Relaxed crystal structures

SnGe2S6 (Fdd2), relaxed in r2SCAN+rVV10:
{"group": "Fdd2", "cell": {"a": 11.73, "b": 23.389, "c": 6.959}, "sites": [["Sn", "8a", 0, 0, 0], ["Ge", "16b", 0.1123, 0.1396, -0.0023], ["S", "16b", 0.0436, 0.0787, 0.2141], ["S", "16b", 0.1756, 0.9788, 0.8327], ["S", "16b", 0.0493, 0.1223, 0.701]]}

Na3AgSn2S6 (C2/m), relaxed in r2SCAN+rVV10:
{"group": "C2/m", "cell": {"a": 6.595, "b": 11.429, "c": 6.894, "beta": 108.59}, "sites": [["Sn", "4g", 0, 0.1679, 0], ["Ag", "2b", 0, 0.5, 0], ["Na", "2c", 0, 0, 0.5], ["Na", "4h", 0, 0.6577, 0.5], ["S", "4i", 0.2185, 0, 0.2207], ["S", "8j", 0.2536, 0.3216, 0.2231]]}

Ba2HfSnS6 (P21/c), relaxed in r2SCAN+rVV10:
{"group": "P2_1/c", "cell": {"a": 7.846, "b": 14.415, "c": 8.609, "beta": 90.03}, "sites": [["Ba", "4e", 0.1249, 0.8307, 0.427], ["Ba", "4e", 0.6234, 0.8232, 0.4294], ["Sn", "4e", 0.1229, 0.0584, 0.1607], ["Hf", "4e", 0.6184, 0.0583, 0.1698], ["S", "4e", 0.1225, 0.21, 0.2872], ["S", "4e", 0.629, 0.2109, 0.2852], ["S", "4e", 0.1322, 0.4958, 0.1696], ["S", "4e", 0.6206, 0.4964, 0.1672], ["S", "4e", 0.1304, 0.8997, 0.0292], ["S", "4e", 0.6231, 0.8969, 0.025]]}

Na6HfSn2S9 (C2/m), relaxed in r2SCAN+rVV10:
{"group": "C2/m", "cell": {"a": 19.855, "b": 11.46, "c": 6.909, "beta": 108.81}, "sites": [["Hf", "4g", 0, 0.1662, 0], ["Sn", "8j", 0.3324, 0.1674, -0.0013], ["Na", "2b", 0, 0.5, 0], ["Na", "4i", 0.8345, 0, -0.0004], ["Na", "2c", 0, 0, 0.5], ["Na", "4i", 0.3346, 0, 0.5075], ["Na", "4h", 0, 0.6571, 0.5], ["Na", "8j", 0.3352, 0.6582, 0.4987], ["S", "4i", 0.0694, 0, 0.2238], ["S", "4i", 0.4044, 0, 0.2221], ["S", "4i", 0.7403, 0, 0.2226], ["S", "8j", 0.0853, 0.3187, 0.2214], ["S", "8j", 0.4199, 0.3186, 0.2233], ["S", "8j", 0.7513, 0.3204, 0.224]]}

K3NaSn2S6 (C2/m), relaxed in r2SCAN+rVV10:
{"group": "C2/m", "cell": {"a": 6.753, "b": 11.699, "c": 7.594, "beta": 107.27}, "sites": [["Sn", "4g", 0, 0.1676, 0], ["Na", "2b", 0, 0.5, 0], ["K", "2c", 0, 0, 0.5], ["K", "4h", 0, 0.6547, 0.5], ["S", "4i", 0.2058, 0, 0.1947], ["S", "8j", 0.248, 0.3189, 0.1996]]}

Ba3SnS5 (P4/ncc), relaxed in r2SCAN:
{"group": "P4/ncc", "origin": 2, "cell": {"a": 8.501, "c": 14.585}, "sites": [["Ba", "4c", 0.25, 0.25, 1.0075], ["Ba", "8f", 0.0839, 0.9161, 0.25], ["Sn", "4b", 0.75, 0.25, 0], ["S", "4c", 0.25, 0.25, 0.2234], ["S", "16g", 0.3796, 0.9234, 0.3976]]}

K2PdSnS4 (I4/mcm), relaxed in r2SCAN+rVV10:
{"group": "I4/mcm", "cell": {"a": 7.562, "c": 13.419}, "sites": [["K", "4a", 0, 0, 0.25], ["K", "4c", 0, 0, 0], ["Sn", "4b", 0, 0.5, 0.25], ["Pd", "4d", 0, 0.5, 0], ["S", "16l", 0.1601, 0.6601, 0.1239]]}
